Relaxed structures from a DFT study of a neutral Ge atom on Si's site in clean Si(001)-2×1, calculated in a cell of four dimers

They can include metastable forms, forms that only their symmetry keeps from distorting, and reference structures, such as a clean host or a free molecule. Many lattices were held, and may come from another functional. Learned potentials proposed many of the starting structures, and made any amorphous part.

A slab (1 Ge, 16 H and 111 Si atoms), relaxed in r2SCAN+rVV10 with the first 32 atoms held:
128
Lattice="10.8716 0 0 0 10.8716 0 0 0 32.5" pbc="T T F"
H 3.276 0.558 6
H 8.711 0.558 6
H 4.878 2.16 6
H 10.314 2.16 6
H 0.558 3.276 6
H 5.994 3.276 6
H 2.16 4.878 6
H 7.596 4.878 6
H 3.276 5.994 6
H 8.711 5.994 6
H 4.878 7.596 6
H 10.314 7.596 6
H 0.558 8.711 6
H 5.994 8.711 6
H 2.16 10.314 6
H 7.596 10.314 6
Si 4.077 1.359 6.968
Si 9.513 1.359 6.968
Si 1.359 4.077 6.968
Si 6.795 4.077 6.968
Si 4.077 6.795 6.968
Si 9.513 6.795 6.968
Si 1.359 9.513 6.968
Si 6.795 9.513 6.968
Si 0 0 8.327
Si 5.436 0 8.327
Si 2.718 2.718 8.327
Si 8.154 2.718 8.327
Si 0 5.436 8.327
Si 5.436 5.436 8.327
Si 2.718 8.154 8.327
Si 8.154 8.154 8.327
Si 1.359 1.359 9.679
Si 6.794 1.36 9.686
Si 4.078 4.077 9.685
Si 9.511 4.077 9.679
Si 1.359 6.795 9.686
Si 6.795 6.795 9.678
Si 4.076 9.513 9.679
Si 9.513 9.513 9.686
Si 2.717 0 11.033
Si 8.154 0.002 11.045
Si 5.436 2.718 11.046
Si 10.87 2.718 11.031
Si 2.72 5.436 11.044
Si 8.154 5.436 11.033
Si 0 8.155 11.046
Si 5.435 8.152 11.031
Si 4.07 1.354 12.396
Si 9.518 1.366 12.397
Si 1.354 4.072 12.391
Si 6.8 4.083 12.396
Si 4.083 6.801 12.397
Si 9.507 6.79 12.396
Si 1.364 9.519 12.397
Si 6.789 9.507 12.391
Si 2.703 2.707 13.75
Si 10.87 5.43 13.75
Si 8.142 8.147 13.75
Si 5.429 10.861 13.75
Si 0.006 0.008 13.755
Si 8.164 2.73 13.754
Si 5.443 5.442 13.754
Si 2.729 8.165 13.754
Si 1.356 1.357 15.138
Si 6.797 1.358 15.079
Si 4.067 4.074 15.08
Si 9.521 4.081 15.132
Si 1.362 6.799 15.086
Si 6.793 6.798 15.133
Si 4.079 9.515 15.138
Si 9.508 9.511 15.085
Si 8.152 0.001 16.433
Si 5.414 2.698 16.412
Si 2.717 5.437 16.433
Si 0.001 8.157 16.433
Si 0 2.719 16.507
Si 8.173 5.455 16.487
Si 5.436 8.154 16.507
Si 2.714 10.869 16.507
Si 9.489 1.327 17.827
Si 4.099 1.381 17.827
Si 1.386 4.105 17.827
Ge 6.763 4.05 17.827
Si 4.044 6.773 17.828
Si 9.545 6.828 17.828
Si 1.33 9.486 17.829
Si 6.822 9.54 17.827
Si 5.46 0.023 19.186
Si 8.114 2.64 19.203
Si 2.776 2.777 19.184
Si 5.392 5.435 19.208
Si 0.023 5.459 19.185
Si 2.656 8.098 19.185
Si 8.211 8.213 19.185
Si 10.85 10.848 19.188
Si 1.38 1.385 20.423
Si 9.494 4.056 20.427
Si 6.815 6.826 20.43
Si 4.054 9.492 20.422
Si 6.776 1.331 20.664
Si 4.092 4.098 20.664
Si 1.337 6.774 20.658
Si 9.532 9.534 20.66
Si 2.716 0.002 21.75
Si 0.003 2.722 21.758
Si 8.151 5.436 21.751
Si 5.433 8.161 21.76
Si 5.437 2.717 22.058
Si 2.713 5.435 22.064
Si 10.87 8.153 22.059
Si 8.154 10.867 22.068
Si 3.929 1.349 23.292
Si 9.519 1.512 23.298
Si 1.359 3.924 23.305
Si 6.946 4.08 23.295
Si 9.361 6.785 23.294
Si 4.077 6.947 23.298
Si 6.793 9.358 23.309
Si 1.509 9.519 23.293
Si 0.706 0.705 24.035
Si 10.173 4.732 24.04
Si 6.132 6.133 24.038
Si 4.733 10.162 24.038
Si 2.283 2.27 24.747
Si 8.598 3.163 24.744
Si 7.708 7.697 24.744
Si 3.155 8.595 24.747

A slab (1 Ge, 16 H and 111 Si atoms), relaxed in r2SCAN+rVV10 with the first 32 atoms held:
128
Lattice="10.8716 0 0 0 10.8716 0 0 0 32.5" pbc="T T F"
H 3.276 0.558 6
H 8.711 0.558 6
H 4.878 2.16 6
H 10.314 2.16 6
H 0.558 3.276 6
H 5.994 3.276 6
H 2.16 4.878 6
H 7.596 4.878 6
H 3.276 5.994 6
H 8.711 5.994 6
H 4.878 7.596 6
H 10.314 7.596 6
H 0.558 8.711 6
H 5.994 8.711 6
H 2.16 10.314 6
H 7.596 10.314 6
Si 4.077 1.359 6.968
Si 9.513 1.359 6.968
Si 1.359 4.077 6.968
Si 6.795 4.077 6.968
Si 4.077 6.795 6.968
Si 9.513 6.795 6.968
Si 1.359 9.513 6.968
Si 6.795 9.513 6.968
Si 0 0 8.327
Si 5.436 0 8.327
Si 2.718 2.718 8.327
Si 8.154 2.718 8.327
Si 0 5.436 8.327
Si 5.436 5.436 8.327
Si 2.718 8.154 8.327
Si 8.154 8.154 8.327
Si 1.359 1.36 9.68
Si 6.796 1.356 9.685
Si 4.077 4.077 9.687
Si 9.515 4.076 9.678
Si 1.356 6.796 9.685
Si 6.795 6.795 9.68
Si 4.075 9.516 9.678
Si 9.512 9.512 9.687
Si 2.717 0.001 11.035
Si 0 2.718 11.035
Si 5.436 2.712 11.043
Si 2.712 5.436 11.043
Si 8.158 5.435 11.03
Si 5.435 8.159 11.03
Si 10.871 8.154 11.048
Si 8.154 10.87 11.048
Si 4.071 1.353 12.4
Si 9.521 1.362 12.4
Si 1.353 4.072 12.4
Si 6.819 4.063 12.38
Si 4.063 6.819 12.38
Si 9.507 6.789 12.4
Si 1.361 9.521 12.399
Si 6.788 9.507 12.4
Si 0.006 0.006 13.759
Si 2.702 2.702 13.758
Si 8.169 2.724 13.757
Ge 5.441 5.442 13.76
Si 10.865 5.43 13.758
Si 8.146 8.147 13.758
Si 2.724 8.17 13.756
Si 5.43 10.866 13.758
Si 1.354 1.354 15.143
Si 6.798 1.363 15.09
Si 4.053 4.054 15.112
Si 9.515 4.08 15.142
Si 1.362 6.799 15.089
Si 4.08 9.516 15.141
Si 9.511 9.512 15.091
Si 6.811 6.812 15.163
Si 8.153 0.001 16.438
Si 5.436 2.713 16.444
Si 2.712 5.437 16.443
Si 0.001 8.154 16.438
Si 2.719 0 16.512
Si -0.001 2.719 16.511
Si 8.16 5.437 16.517
Si 5.436 8.161 16.517
Si 9.486 1.332 17.832
Si 4.105 1.383 17.837
Si 1.382 4.106 17.837
Si 6.767 4.051 17.833
Si 4.05 6.768 17.833
Si 9.545 6.822 17.837
Si 1.332 9.486 17.833
Si 6.822 9.545 17.838
Si 5.459 0.024 19.198
Si 8.096 2.66 19.188
Si 2.777 2.778 19.188
Si 5.413 5.415 19.192
Si 0.023 5.46 19.198
Si 2.66 8.096 19.189
Si 8.213 8.213 19.19
Si 10.849 10.85 19.191
Si 1.381 1.384 20.426
Si 9.488 4.056 20.428
Si 6.817 6.819 20.428
Si 4.054 9.49 20.429
Si 6.776 1.34 20.665
Si 4.098 4.1 20.662
Si 1.34 6.776 20.665
Si 9.535 9.534 20.663
Si 2.717 0.002 21.756
Si 10.87 2.719 21.756
Si 8.151 5.437 21.757
Si 5.434 8.154 21.759
Si 8.155 0 22.065
Si 5.437 2.72 22.063
Si 2.719 5.437 22.065
Si 0.001 8.155 22.066
Si 3.927 1.355 23.297
Si 9.52 1.51 23.3
Si 1.355 3.926 23.299
Si 6.946 4.082 23.301
Si 9.361 6.788 23.299
Si 4.081 6.947 23.303
Si 6.792 9.36 23.302
Si 1.512 9.519 23.301
Si 0.707 0.706 24.039
Si 10.169 4.731 24.039
Si 6.135 6.135 24.045
Si 4.738 10.171 24.041
Si 2.279 2.277 24.746
Si 8.597 3.16 24.748
Si 7.71 7.706 24.748
Si 3.164 8.601 24.749

A slab (1 Ge, 16 H and 111 Si atoms), relaxed in r2SCAN+rVV10 with the first 32 atoms held:
128
Lattice="10.8716 0 0 0 10.8716 0 0 0 32.5" pbc="T T F"
H 3.276 0.558 6
H 8.711 0.558 6
H 4.878 2.16 6
H 10.314 2.16 6
H 0.558 3.276 6
H 5.994 3.276 6
H 2.16 4.878 6
H 7.596 4.878 6
H 3.276 5.994 6
H 8.711 5.994 6
H 4.878 7.596 6
H 10.314 7.596 6
H 0.558 8.711 6
H 5.994 8.711 6
H 2.16 10.314 6
H 7.596 10.314 6
Si 4.077 1.359 6.968
Si 9.513 1.359 6.968
Si 1.359 4.077 6.968
Si 6.795 4.077 6.968
Si 4.077 6.795 6.968
Si 9.513 6.795 6.968
Si 1.359 9.513 6.968
Si 6.795 9.513 6.968
Si 0 0 8.327
Si 5.436 0 8.327
Si 2.718 2.718 8.327
Si 8.154 2.718 8.327
Si 0 5.436 8.327
Si 5.436 5.436 8.327
Si 2.718 8.154 8.327
Si 8.154 8.154 8.327
Si 1.359 1.359 9.68
Si 6.796 1.356 9.685
Si 4.077 4.077 9.687
Si 9.516 4.076 9.677
Si 1.356 6.796 9.685
Si 6.794 6.794 9.68
Si 4.076 9.515 9.678
Si 9.512 9.512 9.687
Si 2.717 0 11.034
Si 0 2.717 11.034
Si 5.436 2.712 11.043
Si 2.712 5.436 11.043
Si 8.158 5.435 11.03
Si 5.435 8.158 11.03
Si 10.87 8.154 11.048
Si 8.154 10.871 11.048
Si 4.071 1.353 12.399
Si 9.52 1.362 12.399
Si 1.353 4.071 12.399
Si 6.819 4.062 12.38
Si 4.063 6.819 12.38
Si 9.506 6.789 12.399
Si 1.362 9.52 12.399
Si 6.789 9.506 12.4
Si 0.011 0.011 13.758
Si 2.706 2.707 13.758
Si 8.164 2.718 13.758
Ge 5.446 5.446 13.759
Si 10.859 5.424 13.756
Si 2.718 8.164 13.758
Si 8.152 8.152 13.759
Si 5.423 10.86 13.756
Si 1.359 1.359 15.143
Si 6.79 1.354 15.089
Si 4.06 4.06 15.11
Si 9.509 4.074 15.141
Si 1.354 6.79 15.088
Si 4.074 9.509 15.141
Si 9.519 9.518 15.09
Si 6.817 6.818 15.163
Si 8.153 0 16.436
Si 5.435 2.711 16.442
Si 2.711 5.435 16.442
Si 0 8.152 16.436
Si 2.718 -0.001 16.511
Si 10.87 2.718 16.511
Si 8.16 5.436 16.517
Si 5.436 8.16 16.517
Si 9.484 1.331 17.83
Si 4.104 1.382 17.837
Si 6.767 4.048 17.831
Si 1.382 4.104 17.837
Si 4.048 6.767 17.831
Si 9.545 6.822 17.836
Si 1.332 9.483 17.831
Si 6.822 9.544 17.837
Si 5.494 0.058 19.194
Si 2.741 2.74 19.19
Si 8.129 2.693 19.19
Si 5.377 5.377 19.187
Si 0.058 5.493 19.195
Si 2.693 8.128 19.191
Si 8.178 8.178 19.191
Si 10.813 10.812 19.186
Si 1.336 1.336 20.424
Si 9.533 4.096 20.426
Si 6.774 6.771 20.423
Si 4.098 9.533 20.426
Si 6.817 1.379 20.664
Si 4.054 4.057 20.661
Si 1.379 6.817 20.666
Si 9.494 9.491 20.663
Si 2.718 0 21.755
Si 0 2.716 21.756
Si 8.152 5.432 21.755
Si 5.436 8.151 21.754
Si 8.156 -0.001 22.063
Si 5.435 2.718 22.06
Si 2.716 5.435 22.064
Si 0 8.154 22.069
Si 4.073 1.207 23.298
Si 9.669 1.36 23.301
Si 1.202 4.074 23.3
Si 6.797 4.227 23.299
Si 9.506 6.639 23.3
Si 4.228 6.799 23.298
Si 6.645 9.505 23.297
Si 1.364 9.667 23.302
Si 2.018 2.019 24.036
Si 8.852 3.415 24.037
Si 7.445 7.444 24.032
Si 3.426 8.861 24.031
Si 5.874 5.875 24.749
Si 4.997 10.429 24.747
Si 0.45 0.448 24.755
Si 10.42 4.986 24.752
